Relaxed structures: amorphous SiO2/HfO2 with an oxide layer of 50% Ho and 50% Sc

Each slab has the added oxide between SiO2 below and HfO2 above. Learned potentials melted, quenched and relaxed it. DFT then relaxed only its middle, for up to 12 steps.

A slab (Hf24Ho4O108Sc4Si24), relaxed in r2SCAN:
164
Lattice="10.5 0 0 0 10.5 0 0 0 29" pbc="T T F"
O 3.771 7.743 5.303
O 9.585 5.311 5.407
O 9.465 2.635 5.53
O 9.933 0.17 5.582
O 1.26 6.575 5.581
O 5.697 9.625 5.584
O 1.648 9.165 5.681
O 7.476 1.032 5.944
Si 2.315 7.725 6
O 9.752 8.157 5.96
Si 10.224 6.617 6.145
O 6.062 6.858 6.075
Si 5.131 8.196 6.09
Si 9.016 1.282 6.298
O 4.958 1.707 6.281
Si 9.757 3.975 6.335
Si 0.182 9.459 6.297
Si 6.038 0.501 6.407
O 5.662 4.224 6.649
O 0.708 3.971 7.052
Si 4.71 3.021 7.219
O 3.136 3.356 7.247
Si 5.891 5.716 7.249
O 8.655 4.036 7.524
O 2.402 7.455 7.61
O 9.818 6.382 7.717
O 4.741 8.423 7.661
O 9.345 1.273 7.919
O 0.458 9.829 7.873
O 6.136 0.165 7.967
Si 1.774 3.389 8.117
O 4.539 5.926 8.14
O 7.151 5.95 8.238
Si 8.667 5.42 8.358
Si 3.788 7.325 8.417
O 1.317 1.88 8.548
Si 0.189 0.711 8.707
O 5.104 2.772 8.763
O 1.676 4.223 9.506
Si 6.682 10.427 9.502
O 8.977 5.064 9.868
O 8.091 9.609 9.903
O 3.608 7.685 9.983
O 0.038 0.473 10.245
O 6.703 1.397 10.238
Si 5.738 2.711 10.214
O 5.622 9.438 10.231
O 6.433 4.184 10.417
O 1.49 6.51 10.626
Si 1.49 4.935 10.957
O 5.927 6.86 11.106
O 9.155 7.31 11.078
Si 2.445 7.691 11.141
O 1.669 9.086 11.12
Si 9.217 5.708 11.307
Si 8.606 8.835 11.286
O 4.595 2.636 11.35
Si 6.326 5.352 11.522
Si 5.795 8.464 11.501
Si 0.627 10.253 11.57
O 0.045 4.896 11.793
O 2.726 4.446 11.86
O 9.746 9.572 12.121
O 7.849 5.371 12.239
O 7.26 8.728 12.242
O 1.287 0.784 12.539
Si 4.039 3.698 12.46
O 2.981 7.276 12.623
O 4.751 8.964 12.604
O 5.287 4.823 12.66
Si 3.852 8.146 13.737
O 3.663 2.962 13.803
Ho 2.249 1.3 14.32
O 6.163 2.722 14.29
Ho 7.216 4.614 14.489
O 8.644 2.941 14.561
O 2.835 9.037 14.631
O 5.005 7.483 14.667
Sc 6.903 8.657 14.745
O 8.374 10.067 14.702
O 5.867 10.379 14.94
Hf 7.406 1.359 15.077
O 1.542 3.242 15.202
O 7.508 6.709 15.342
O 0.043 8.178 15.482
Sc 4.691 2.989 15.646
O 0.68 0.903 15.723
O 2.471 6.219 15.691
Sc 10.146 2.754 15.849
O 5.458 4.887 15.782
O 3.631 1.046 16.028
Sc 9.84 9.975 16.072
O 10.224 4.865 16.243
Hf 1.872 8.011 16.219
Hf 1.713 4.659 16.587
O 6.094 1.775 16.727
O 8.659 1.344 16.77
Hf 5.484 6.642 16.761
O 6.315 8.671 16.845
Ho 9.204 6.637 16.861
Hf 5.201 10.473 16.869
O 3.388 3.377 17.266
O 3.83 7.92 17.337
O 7.494 3.825 17.632
Ho 2.13 1.312 17.685
O 0.537 2.865 17.679
O 9.071 8.968 17.659
O 1.274 9.693 17.689
O 0.688 7.083 17.754
O 7.216 6.656 18.041
Hf 7.488 1.94 18.404
O 3.88 0.049 18.481
O 5.079 5.423 18.542
O 6.701 0.059 18.572
O 1.938 4.951 18.749
Hf 7.368 8.662 18.847
Hf 0.291 8.518 19.013
Hf 3.732 3.985 19.148
O 9.174 5.245 19.098
Hf 7.112 4.878 19.183
Hf 3.801 8.741 19.194
Hf 0.143 3.975 19.261
O 5.772 2.948 19.527
O 9.044 2.499 19.632
O 2.245 2.505 19.676
O 5.578 8.005 19.669
O 2.1 7.942 19.753
O 9.02 7.883 19.774
O 0.341 3.878 21.302
O 3.846 3.877 21.296
O 7.345 3.878 21.299
O 0.345 9.128 21.312
O 3.847 9.129 21.312
O 7.349 9.132 21.313
O 3.845 1.349 21.498
O 0.345 1.351 21.499
O 7.345 1.35 21.506
O 0.347 6.603 21.5
O 3.846 6.603 21.495
O 7.346 6.605 21.5
Hf 2.095 2.467 21.782
Hf 5.595 2.465 21.784
Hf 9.094 2.468 21.788
Hf 2.097 7.72 21.793
Hf 5.596 7.72 21.792
Hf 9.097 7.721 21.794
Hf 0.345 5.131 22.886
Hf 3.845 5.13 22.881
Hf 7.344 5.129 22.884
Hf 0.345 10.385 22.895
Hf 3.845 10.384 22.895
Hf 7.345 10.382 22.899
O 2.095 1.034 23.317
O 5.592 1.031 23.32
O 9.096 1.033 23.32
O 2.096 3.838 23.251
O 5.594 3.836 23.253
O 9.092 3.838 23.259
O 2.097 6.278 23.314
O 5.593 6.277 23.313
O 9.095 6.278 23.314
O 2.095 9.09 23.266
O 5.597 9.088 23.268
O 9.098 9.09 23.269

A slab (Hf24Ho4O108Sc4Si24), relaxed in r2SCAN:
164
Lattice="10.5 0 0 0 10.5 0 0 0 29" pbc="T T F"
O 0.125 0.099 5.204
O 0.422 7.996 5.262
O 2.744 9.601 5.411
O 8.546 9.056 5.508
O 8.246 1.367 5.628
Si 1.164 9.407 5.67
O 7.656 3.997 5.813
O 8.871 6.288 5.771
Si 9.131 0.048 5.911
Si 9.46 7.758 5.992
O 6.388 6.367 6.348
O 4.395 0.877 6.361
O 4.925 8.612 6.426
Si 7.702 5.45 6.547
Si 7.792 2.586 6.618
Si 3.871 9.848 6.596
O 3.899 6.18 7.068
Si 5.206 7.167 7.109
O 3.931 3.467 7.172
O 6.352 2.299 7.272
O 1.158 9.436 7.281
Si 4.771 2.083 7.404
O 9.299 10.493 7.54
O 9.624 7.905 7.627
O 8.867 2.793 7.829
Si 3.706 4.853 8.004
Si 10.282 9.322 8.088
O 7.91 5.144 8.153
O 3.472 9.816 8.184
O 2.251 5.004 8.703
O 5.641 7.363 8.674
O 4.45 1.598 8.917
Si 8.786 3.986 8.94
O 4.94 4.726 9.091
O 10.223 4.483 9.448
Si 4.075 0.065 9.618
O 0.092 9.463 9.66
Si 1.254 4.737 9.941
O 7.516 3.884 10.033
O 2.553 0.083 10.241
Si 5.064 7.582 10.157
O 5.042 9.231 10.219
Si 6.078 4.743 10.261
O 1.694 3.291 10.62
O 3.531 7.209 10.643
Si 1.171 10.01 10.732
O 5.975 6.331 10.845
O 1.327 5.976 11.008
O 4.621 0.79 11.296
O 0.533 0.842 11.448
O 5.47 3.832 11.5
Si 2.245 7.204 11.632
Si 0.875 2.396 11.714
O 1.469 8.704 11.724
O 9.973 3.104 11.991
O 8.185 5.18 12.245
Sc 4.156 2.528 12.424
Si 5.063 10.33 12.592
O 6.69 10.295 12.769
Si 9.196 4.172 12.921
O 1.961 2.568 12.98
O 4.461 8.931 13.088
Sc 6.561 4.342 13.17
O 2.555 7.023 13.219
O 4.59 0.996 13.691
O 10.386 4.859 13.844
O 0 7.585 13.876
O 7.626 8.124 13.931
O 1.784 0.278 13.982
O 8.214 3.424 14.012
O 4.772 3.654 13.993
O 6.12 6.005 14.129
Si 7.435 9.735 14.092
Hf 1.528 8.861 14.278
O 8.835 10.42 14.328
Si 1.698 1.802 14.456
Ho 4.244 7.19 14.585
Si 10.235 6.279 14.693
Si 7.28 6.872 14.845
O 0.281 2.128 15.126
O 8.641 6.053 15.194
O 2.871 2.227 15.489
O 6.473 9.826 15.473
O 3.13 8.836 15.586
Ho 4.471 0.359 15.811
Hf 4.26 3.758 15.939
Ho 9.485 3.783 15.897
O 3.458 5.573 15.875
O 0.502 9.283 15.9
Sc 9.675 0.465 15.988
O 0.53 5.957 16.047
O 6.48 7.232 16.219
O 5.518 2.147 16.385
O 8.422 2.051 16.535
Hf 6.981 9.008 17.399
O 5.68 4.374 17.505
Sc 1.817 5.535 17.529
O 0.421 3.715 17.632
Ho 1.798 9.279 17.62
O 8.542 10.23 17.579
O 3.079 0.634 17.734
O 0.422 0.698 17.742
Hf 6.958 2.563 17.766
O 3.057 3.742 17.763
O 8.216 4.299 17.778
O 8.338 7.421 17.883
O 2.658 7.303 17.953
O 5.629 10.381 17.983
Hf 1.627 2.202 18.272
Hf 6.873 5.963 18.28
O 5.77 7.772 18.544
O 0.19 5.813 19.089
O 0.275 9.061 19.226
Hf 9.511 0.341 19.296
Hf 4.327 0.552 19.341
O 5.499 2.284 19.296
Hf 9.653 4.024 19.32
Hf 4.341 3.98 19.381
Hf 4.035 7.283 19.401
Hf 9.575 7.491 19.433
O 8.224 2.12 19.509
O 0.274 2.276 19.742
O 5.465 5.626 19.693
O 2.94 5.532 19.821
O 3.326 9.222 19.755
O 2.994 2.176 19.85
O 8.195 5.692 19.877
O 8.242 9.218 19.906
O 4.139 0.421 21.477
O 9.391 0.422 21.489
O 4.139 3.928 21.482
O 9.39 3.925 21.49
O 4.138 7.421 21.479
O 9.391 7.419 21.489
O 1.612 0.421 21.675
O 6.863 0.422 21.679
O 1.609 3.925 21.67
O 6.864 3.923 21.68
O 1.609 7.419 21.676
O 6.863 7.423 21.682
Hf 2.728 2.174 21.957
Hf 7.981 2.172 21.97
Hf 2.729 5.672 21.962
Hf 7.981 5.674 21.973
Hf 2.727 9.17 21.959
Hf 7.979 9.173 21.971
Hf 0.146 0.421 23.07
Hf 5.389 0.421 23.064
Hf 0.147 3.921 23.071
Hf 5.393 3.923 23.067
Hf 0.144 7.42 23.074
Hf 5.388 7.422 23.068
O 4.096 2.173 23.431
O 9.351 2.172 23.444
O 4.095 5.681 23.441
O 9.348 5.678 23.45
O 4.096 9.174 23.432
O 9.352 9.174 23.443
O 1.294 2.174 23.486
O 6.537 2.172 23.491
O 1.293 5.667 23.494
O 6.537 5.671 23.495
O 1.294 9.169 23.492
O 6.538 9.173 23.495

A slab (Hf24Ho4O108Sc4Si24), relaxed in r2SCAN:
164
Lattice="10.5 0 0 0 10.5 0 0 0 29" pbc="T T F"
O 7.008 1.477 5.289
O 7.602 4.289 5.322
O 7.91 9.407 5.374
O 3.692 1.853 5.489
O 8.846 6.849 5.547
O 3.615 4.779 5.59
O 2.352 7.379 5.665
O 5.194 10.15 5.693
O 0.074 8.82 5.897
Si 6.789 10.482 5.933
O 2.514 9.981 5.991
Si 7.038 2.917 6.059
Si 9.007 8.393 6.1
Si 3.836 0.393 6.243
Si 3.943 3.288 6.244
Si 7.943 5.652 6.194
Si 2.973 6.073 6.412
Si 1.629 8.667 6.386
O 6.534 6.389 6.507
O 5.534 3.272 6.599
O 8.116 2.613 7.225
O 1.665 5.462 7.163
O 4.109 6.675 7.418
O 2.869 3.189 7.473
O 8.678 5.124 7.558
O 6.96 10.434 7.554
O 8.649 8.45 7.698
O 3.984 0.674 7.849
O 0.127 3.354 7.777
Si 5.672 6.67 7.838
Si 1.584 4.051 7.941
O 1.655 8.47 8.012
Si 9.042 3.619 8.073
O 6.181 8.06 8.534
Si 7.398 9.168 8.474
O 5.913 5.393 8.806
Si 3.859 0.339 9.408
O 1.774 4.326 9.546
Si 1.549 8.97 9.51
O 8.626 3.725 9.663
O 0.466 10.143 9.7
O 3.03 9.524 9.82
O 7.862 9.688 9.904
O 3.199 1.669 10.024
O 5.244 0.075 10.237
O 1.13 7.774 10.486
O 9.995 1.762 10.594
Ho 6.483 4.763 10.694
O 5.134 3.277 10.903
Si 9.349 3.142 11.044
Si 0.17 0.389 11.116
Si 1.624 4.342 11.154
Si 3.842 2.451 11.285
O 0.064 4.089 11.532
Si 8.023 9.633 11.499
O 2.007 5.76 11.811
Si 5.291 0.01 11.867
O 2.62 3.304 11.897
O 7.877 8.082 11.927
O 9.477 10.131 11.949
Si 1.225 7.166 11.976
O 1.429 0.498 12.06
O 8.161 3.138 12.098
O 6.877 0.048 12.221
O 4.336 1.275 12.38
O 5.194 5.976 12.366
O 10.209 6.879 12.47
O 4.617 9.267 12.635
O 7.725 5.749 12.817
Si 8.696 7.101 12.939
O 2.182 8.032 12.938
Sc 4.047 7.55 13.416
Si 6.219 5.607 13.559
Ho 2.571 0.058 13.75
O 6.207 4.109 14.156
Ho 8.235 3.161 14.299
O 8.646 7.663 14.434
O 5.974 6.78 14.664
O 0.797 9.619 14.922
O 1.515 1.515 15.052
O 3.683 4.699 15.067
O 9.174 4.771 15.085
O 3.605 8.719 15.135
O 4.458 1.071 15.244
O 9.332 1.16 15.403
Si 0.377 0.556 15.593
Sc 4.875 3.116 15.564
O 6.964 9.71 15.655
O 1.32 6.488 15.917
Hf 7.303 7.732 15.873
O 6.891 2.436 15.996
Hf 4.832 9.929 16.229
Sc 10.098 5.502 16.516
Hf 7.718 0.808 16.613
Hf 2.757 5.247 16.645
Ho 1.739 8.529 16.57
O 1.161 4.092 17.082
O 0.407 0.018 17.194
O 8.619 7.037 17.206
O 5.692 7.883 17.184
O 3.294 10.063 17.444
O 4.153 3.823 17.458
O 5.978 0.322 17.827
O 9.276 3.883 17.949
O 3.164 7.032 17.922
O 8.551 0.346 18.4
O 0.408 7.177 18.462
Hf 0.6 3.578 18.93
Hf 0.038 0.231 19.141
O 1.728 1.704 19.051
Hf 5.609 7.361 19.076
O 7.17 5.869 19.203
Hf 8.9 7.269 19.233
Hf 3.235 0.254 19.296
Sc 3.865 3.824 19.398
O 2.017 4.965 19.421
O 7.208 8.577 19.418
O 7.058 2.281 19.546
Hf 8.003 4.013 19.451
Hf 2.042 7.108 19.52
O 1.77 9.326 19.49
Hf 6.872 0.277 19.584
O 4.416 1.86 19.888
O 9.892 2.107 19.895
O 9.707 5.351 19.928
O 4.609 5.648 19.886
O 9.742 9.028 19.935
O 4.638 9.112 19.861
O 8.441 0.249 21.503
O 3.191 0.267 21.504
O 3.192 3.76 21.497
O 8.441 3.75 21.498
O 3.191 7.269 21.5
O 8.441 7.253 21.501
O 0.471 0.26 21.699
O 5.721 0.258 21.696
O 0.47 3.757 21.699
O 5.72 3.757 21.693
O 0.469 7.262 21.701
O 5.72 7.261 21.695
Hf 4.605 2.008 21.982
Hf 9.856 2.007 21.985
Hf 4.609 5.509 21.979
Hf 9.858 5.506 21.984
Hf 4.604 9.01 21.986
Hf 9.854 9.009 21.988
Hf 1.941 0.262 23.09
Hf 7.19 0.253 23.088
Hf 1.946 3.76 23.085
Hf 7.193 3.752 23.083
Hf 1.943 7.263 23.087
Hf 7.192 7.253 23.086
O 0.796 2.012 23.515
O 3.239 2.015 23.459
O 6.044 2.006 23.51
O 8.485 2.001 23.456
O 0.801 5.512 23.51
O 3.242 5.513 23.451
O 6.048 5.506 23.507
O 8.49 5.497 23.456
O 0.794 9.014 23.517
O 3.237 9.014 23.461
O 6.043 9.005 23.514
O 8.485 8.998 23.462

A slab (Hf24Ho4O108Sc4Si24), relaxed in r2SCAN:
164
Lattice="10.5 0 0 0 10.5 0 0 0 29" pbc="T T F"
O 0.666 5.363 5.222
O 9.705 2.914 5.304
O 2.442 7.147 5.591
O 10.183 0.298 5.731
O 4.953 0.424 5.662
O 7.594 1.298 5.742
O 0.193 8.203 5.828
O 2.316 9.972 5.828
Si 10.303 4.247 6.037
Si 0.956 6.766 6.045
Si 9.18 1.547 6.08
O 4.221 5.457 6.07
O 5.508 2.968 6.197
Si 6.073 1.426 6.344
O 6.653 5.391 6.335
O 4.506 8.368 6.29
Si 0.749 9.684 6.294
Si 3.874 9.891 6.365
O 9.153 5.271 6.496
Si 3.725 6.947 6.527
Si 5.353 4.503 6.715
Si 7.882 5.614 7.341
O 0.578 3.699 7.359
O 0.909 6.389 7.644
O 9.308 1.839 7.679
O 6.154 0.969 7.91
O 0.769 9.697 7.927
O 3.804 10.355 7.929
O 7.91 7.113 7.991
O 3.369 6.848 8.124
O 5.13 4.514 8.336
Si 10.492 2.656 8.454
O 7.689 4.542 8.562
O 1.204 1.643 8.832
Si 2.011 6.292 8.83
Si 4.909 0.551 8.879
Si 0.96 0.075 9.296
Si 6.317 4.734 9.412
O 2.203 4.832 9.537
Si 7.692 7.16 9.608
O 4.481 1.834 9.771
O 9.916 3.358 9.781
O 6.356 6.272 9.967
O 1.485 7.263 10.01
O 5.4 9.957 9.957
O 7.602 8.65 10.098
O 10.099 10.495 10.18
O 2.158 10.097 10.278
O 8.94 6.507 10.41
O 6.227 3.688 10.582
O 7.704 0.6 10.806
Si 6.744 9.801 10.821
Si 5.039 2.688 11.052
Si 2.415 4.37 11.078
Si 10.079 3.325 11.389
O 3.769 3.647 11.43
Si 9.203 0.445 11.462
Si 1.576 7.13 11.601
O 1.166 3.57 11.687
O 2.543 5.812 11.926
Si 2.262 9.99 11.926
O 9.579 1.943 12.014
Si 9.243 6.15 11.951
O 9.27 4.541 12.076
O 5.64 1.989 12.326
O 0.18 6.811 12.306
O 2.343 8.339 12.28
O 6.423 9.381 12.348
O 3.59 0.055 12.539
O 0.981 0.145 12.585
O 9.026 9.962 12.747
O 8.205 6.722 13.042
Ho 5.301 0.42 13.559
O 5.522 4.707 13.714
Ho 4.029 6.158 13.656
Hf 7.799 8.693 13.863
O 5.774 7.412 14.099
Ho 0.189 0.235 14.518
Sc 7.062 5.668 14.502
O 9.969 3.52 14.893
O 3.205 4.349 14.914
O 6.912 10.123 14.891
O 9.506 8.892 15.067
O 7.286 3.723 15.287
O 1.824 9.555 15.29
O 1.641 1.807 15.446
Hf 5.075 3.733 15.54
O 3.58 7.193 15.514
O 5.104 1.608 15.612
Hf 1.347 3.766 15.585
O 7.523 7.425 15.752
Si 8.713 3.167 15.872
O 8.518 1.55 15.969
O 0.791 5.946 16.022
O 5.694 5.557 16.168
Hf 5.455 7.541 16.244
Hf 1.859 7.828 16.312
Hf 6.731 0.669 16.637
Ho 2.986 0.572 16.688
Hf 8.975 8.239 16.932
O 5.472 9.495 16.961
O 8.999 3.937 17.294
O 1.279 3.672 17.548
O 4.498 3.699 17.532
O 0.375 8.628 17.475
O 2.896 9.052 17.591
O 8.104 9.876 17.614
Hf 0.172 5.455 18.012
O 9.14 6.651 18.064
O 1.992 6.415 18.279
O 4.873 7.236 18.252
O 1.55 0.825 18.403
O 4.448 0.876 18.477
O 7.018 1.744 18.46
Sc 3.73 5.493 18.489
Hf 4.765 9.217 18.934
Hf 1.307 9.488 19.059
Sc 8.3 3.403 19.169
O 9.573 1.79 19.295
Sc 0.928 2.586 19.317
Hf 4.93 2.698 19.269
Hf 8.295 0.248 19.436
O 3.242 3.939 19.736
O 10.175 4.302 19.689
O 6.43 3.978 19.751
O 9.921 9.619 19.789
O 6.518 9.725 19.798
O 3.077 9.428 19.928
O 1.268 2.826 21.445
O 4.77 2.824 21.44
O 8.269 2.828 21.44
O 1.276 8.077 21.427
O 4.77 8.075 21.438
O 8.27 8.077 21.431
O 1.274 0.107 21.624
O 4.775 0.103 21.637
O 8.272 0.105 21.631
O 1.276 5.352 21.629
O 4.773 5.351 21.63
O 8.273 5.355 21.628
Hf 3.024 4.236 21.924
Hf 6.523 4.238 21.919
Hf 10.022 4.24 21.924
Hf 3.022 9.489 21.916
Hf 6.524 9.489 21.921
Hf 10.023 9.492 21.91
Hf 1.272 1.571 23.025
Hf 4.774 1.575 23.026
Hf 8.273 1.576 23.024
Hf 1.276 6.829 23.013
Hf 4.774 6.822 23.02
Hf 8.274 6.827 23.016
O 3.019 0.426 23.444
O 10.025 0.428 23.441
O 3.022 2.868 23.4
O 6.521 2.869 23.395
O 10.016 2.872 23.402
O 3.025 5.678 23.445
O 6.524 5.676 23.444
O 10.025 5.683 23.443
O 3.017 8.12 23.391
O 6.526 8.117 23.393
O 10.024 8.123 23.381
O 6.526 0.426 23.452

A slab (Hf24Ho4O108Sc4Si24), relaxed in r2SCAN:
164
Lattice="10.5 0 0 0 10.5 0 0 0 29" pbc="T T F"
O 9.567 7.525 5.097
O 6.724 8.22 5.075
O 1.742 6.793 5.553
O 4.538 7.1 5.596
Si 8.147 7.855 5.865
Si 5.357 8.448 6.014
Si 0.199 6.823 6.075
O 7.968 3.675 6.245
O 10.166 5.298 6.325
Si 3.17 6.574 6.325
O 4.016 9.436 6.356
O 6.979 1.038 6.537
O 5.403 3.307 6.525
O 3.407 5.007 6.576
O 8.493 9.266 6.647
O 7.877 6.436 6.709
Si 6.842 2.643 6.873
Si 8.683 5.002 6.931
O 6.141 8.973 7.371
Si 7.304 10.127 7.358
Si 4.506 4.257 7.492
O 0.11 7.643 7.477
O 3.148 7.397 7.729
Si 3.329 9.028 7.804
O 1.824 9.548 8.054
O 5.345 5.358 8.405
O 6.963 2.756 8.483
O 3.683 3.305 8.503
O 8.854 4.557 8.504
Si 0.592 8.653 8.641
O 7.638 0.006 8.885
O 9.391 1.949 9.131
O 4.172 9.455 9.12
O 10.077 9.801 9.124
Si 8.326 3.21 9.263
Si 9.046 0.437 9.585
Si 4.898 5.582 10.008
O 1.134 7.794 9.975
Si 3.596 2.941 10.086
O 3.632 1.312 10.243
O 3.575 6.53 10.242
Si 4.039 10.228 10.52
O 4.685 4.061 10.626
O 6.103 6.327 10.743
O 7.946 3.456 10.791
O 2.263 3.338 10.962
Si 2.541 7.58 10.958
O 9.132 0.521 11.19
O 3.124 9.082 11.271
O 5.411 10.381 11.33
O 8.591 6.119 11.575
Si 7.076 6.142 12.026
Ho 10.204 7.346 12.066
Si 7.396 3.309 12.311
O 1.921 6.902 12.279
O 0.727 9.503 12.348
O 6.287 2.148 12.381
Si 9.816 10.251 12.44
Si 2.093 3.666 12.539
Si 5.577 0.728 12.712
O 6.592 4.696 12.746
O 8.836 8.996 12.789
O 0.719 4.407 12.988
O 6.789 7.285 13.134
O 4.099 1.128 13.241
O 3.25 4.563 13.232
O 8.57 3.086 13.349
O 1.859 2.273 13.447
O 6.349 10.339 13.743
O 9.815 0.646 13.799
Sc 10.268 2.739 14.094
O 0.084 7.138 14.165
Si 3.058 1.541 14.411
Hf 1.815 5.86 14.355
Sc 8.017 9.88 14.474
Ho 1.165 9.227 14.609
Sc 4.908 4.416 14.672
Si 6.853 7 14.739
O 5.383 6.412 15.03
O 8.03 5.964 15.101
O 2.479 7.592 15.138
O 2.391 0.334 15.169
O 3.675 2.688 15.361
O 7.303 8.332 15.596
O 0.393 5.131 15.689
O 3.271 5.187 15.744
O 7.681 0.736 15.914
O 10.045 2.343 16.038
Hf 9.653 6.773 15.966
O 10.083 8.895 16.121
O 5.717 3.896 16.388
Sc 4.011 7.092 16.418
O 4.711 8.958 16.617
Si 8.765 1.603 16.698
Hf 3.469 3.726 17.271
Ho 6.716 9.607 17.523
O 8.166 2.781 17.642
Ho 0.049 4.144 17.771
O 8.569 5.424 17.803
O 5.336 6.033 17.785
O 0.138 6.968 17.773
O 9.148 0.509 17.881
O 5.172 0.694 17.905
O 2.167 2.377 17.88
Hf 6.709 4.385 18.091
O 2.03 4.987 18.08
Hf 3.725 9.702 18.178
O 1.655 10.129 18.18
Hf 10.285 9.191 18.268
O 3.098 7.704 18.395
O 8.345 8.378 18.458
O 4.763 3.458 18.78
O 5.328 8.792 19.172
Hf 1.513 1.301 19.432
O 10.449 2.667 19.378
Hf 1.643 6.547 19.385
Hf 8.919 6.705 19.441
Hf 5.037 6.878 19.541
Hf 5.398 1.717 19.588
Hf 8.659 1.731 19.581
O 7.037 3.033 19.744
O 7.037 0.424 19.897
O 3.486 0.563 19.932
O 10.453 5.382 19.932
O 6.924 5.862 19.866
O 0.119 8.017 19.881
O 10.344 0.198 20.005
O 3.449 5.773 20.101
O 1.707 1.502 21.644
O 5.219 1.504 21.641
O 8.712 1.509 21.642
O 1.716 6.752 21.637
O 5.21 6.754 21.639
O 8.711 6.757 21.636
O 1.713 4.223 21.832
O 5.212 4.225 21.829
O 8.712 4.23 21.837
O 1.71 9.475 21.834
O 5.211 9.476 21.838
O 8.711 9.48 21.833
Hf 3.461 0.089 22.124
Hf 6.961 0.095 22.126
Hf 10.461 0.095 22.125
Hf 3.462 5.341 22.12
Hf 6.961 5.343 22.119
Hf 10.463 5.341 22.119
Hf 1.711 2.756 23.227
Hf 5.213 2.757 23.224
Hf 8.711 2.757 23.228
Hf 1.71 8.002 23.222
Hf 5.21 8.004 23.225
Hf 8.71 8.007 23.221
O 3.464 1.46 23.594
O 6.965 1.462 23.602
O 10.459 1.461 23.602
O 3.462 3.902 23.65
O 6.959 3.905 23.648
O 3.462 6.708 23.595
O 6.96 6.711 23.593
O 10.463 6.711 23.591
O 10.459 9.152 23.649
O 10.463 3.904 23.651
O 3.458 9.151 23.653
O 6.961 9.153 23.651

A slab (Hf24Ho4O108Sc4Si24), relaxed in r2SCAN:
164
Lattice="10.5 0 0 0 10.5 0 0 0 29" pbc="T T F"
O 8.241 4.316 5.22
O 0.232 5.026 5.339
O 5.349 4.508 5.353
O 10.277 2.437 5.742
O 2.716 5.594 5.753
O 0.695 7.567 5.81
Si 9.689 3.949 5.926
Si 6.854 4.629 6.035
O 0.072 10.287 5.988
O 8.18 1.117 6.182
Si 1.188 6.043 6.157
O 2.595 9.152 6.169
Si 3.985 4.705 6.278
O 5.634 1.477 6.402
Si 9.772 1.103 6.54
O 3.477 3.138 6.517
O 6.851 6.189 6.545
Si 0.996 9.025 6.476
O 5.046 8.304 6.981
Si 7.044 1.832 7.097
Si 4.295 1.884 7.214
O 6.988 3.467 7.186
Si 3.743 9.258 7.318
O 3.729 0.395 7.531
O 4.532 5.652 7.529
Si 5.669 6.847 7.484
O 9.613 4.097 7.553
O 0.929 5.877 7.768
O 0.747 9.041 8.087
O 9.845 1.242 8.191
O 7.288 1.22 8.593
O 4.702 2.615 8.599
Si 10.188 5.199 8.591
O 3.22 8.6 8.711
O 8.946 6.193 8.876
O 6.398 7.083 8.909
Si 1.816 9.17 9.319
Si 8.717 0.89 9.373
O 2.432 3.409 9.548
Si 7.585 6.399 9.777
Si 3.931 2.922 9.946
O 8.993 9.907 9.883
O 0.178 4.575 9.984
O 2.121 0.064 10.067
O 6.959 5.006 10.334
Si 1.722 4.521 10.443
O 2.32 6.002 10.464
O 1.208 8.315 10.562
O 4.543 4.198 10.693
O 8.729 1.831 10.751
O 3.887 1.697 10.972
O 7.994 7.273 11.023
Sc 9.446 8.517 11.192
Si 5.96 4.397 11.419
Si 2.756 0.63 11.468
Si 1.813 7.124 11.553
O 6.523 2.901 11.851
Si 8.175 2.651 12.03
O 1.655 4.088 12.026
O 1.497 1.472 12.113
O 8.829 4.117 12.108
O 0.352 6.77 12.18
O 2.979 7.4 12.58
O 3.399 10.259 12.618
O 8.537 9.115 12.771
O 5.628 4.998 12.886
Sc 10.31 4.992 12.878
O 5.695 8.427 12.948
Si 1.706 2.758 13.039
Si 7.25 8.441 13.443
O 8.101 2.165 13.6
O 3.037 2.715 13.943
O 0.418 3.175 13.916
Ho 4.394 6.55 13.888
O 7.455 6.955 14.049
Ho 6.082 3.151 14.237
Ho 4.73 9.883 14.232
O 2.38 5.534 14.605
O 7.01 9.548 14.71
O 10.09 5.629 14.811
O 5.366 1.26 15.405
Ho 9.431 2.587 15.412
O 4.686 4.406 15.523
Si 1.084 5.941 15.474
O 7.393 4.399 15.642
Sc 8.279 6.336 15.64
O 4.612 8.083 15.579
Sc 2.797 3.563 15.707
O 8.731 0.678 15.995
Si 7.974 9.755 16.023
O 1 7.39 16.132
O 8.858 8.364 16.127
O 0.834 1.842 16.4
O 1.18 4.685 16.576
Hf 5.881 4.731 17.125
O 6.72 6.612 17.135
O 6.77 9.774 17.211
Hf 5.392 1.161 17.404
O 3.794 2.618 17.41
O 6.553 2.817 17.496
Hf 5.15 8.036 17.502
O 4.236 6.194 17.718
O 9.222 6.219 17.651
Hf 10.393 8.089 17.68
O 4.192 9.932 17.678
O 9.425 3.001 17.778
Hf 0.086 0.971 17.972
O 9.309 9.851 18.003
O 1.27 9.569 18.077
Hf 0.04 4.769 18.294
O 1.062 6.664 18.707
O 6.817 4.71 19.056
O 6.742 1.034 19.151
O 1.628 1.3 19.203
Hf 7.872 2.828 19.164
Hf 7.814 6.466 19.21
O 6.589 8.122 19.24
Hf 2.861 9.997 19.197
Hf 3.025 2.804 19.277
O 1.67 4.291 19.268
Hf 2.91 6.136 19.255
Hf 7.798 9.83 19.266
O 3.701 8.081 19.539
O 4.123 1.093 19.714
O 9.247 1.202 19.709
O 9.223 7.995 19.669
O 4.109 4.51 19.765
O 9.217 4.617 19.795
O 2.83 2.833 21.363
O 8.08 2.826 21.363
O 2.829 6.328 21.363
O 8.079 6.33 21.363
O 2.828 9.826 21.361
O 8.078 9.829 21.364
O 0.11 2.827 21.559
O 5.358 2.828 21.561
O 0.108 6.323 21.56
O 5.358 6.329 21.558
O 0.106 9.826 21.559
O 5.359 9.829 21.56
Hf 4.246 1.077 21.844
Hf 9.495 1.078 21.845
Hf 4.244 4.578 21.846
Hf 9.494 4.575 21.846
Hf 4.244 8.079 21.845
Hf 9.493 8.075 21.845
Hf 1.582 2.827 22.949
Hf 6.832 2.827 22.95
Hf 1.582 6.324 22.949
Hf 6.83 6.328 22.948
Hf 1.581 9.825 22.946
Hf 6.832 9.828 22.95
O 2.878 1.079 23.314
O 8.129 1.081 23.321
O 2.878 4.58 23.321
O 8.126 4.578 23.318
O 2.879 8.077 23.32
O 8.13 8.078 23.321
O 0.437 1.077 23.372
O 5.686 1.077 23.375
O 0.435 4.575 23.376
O 5.685 4.579 23.373
O 0.437 8.075 23.369
O 5.687 8.08 23.372
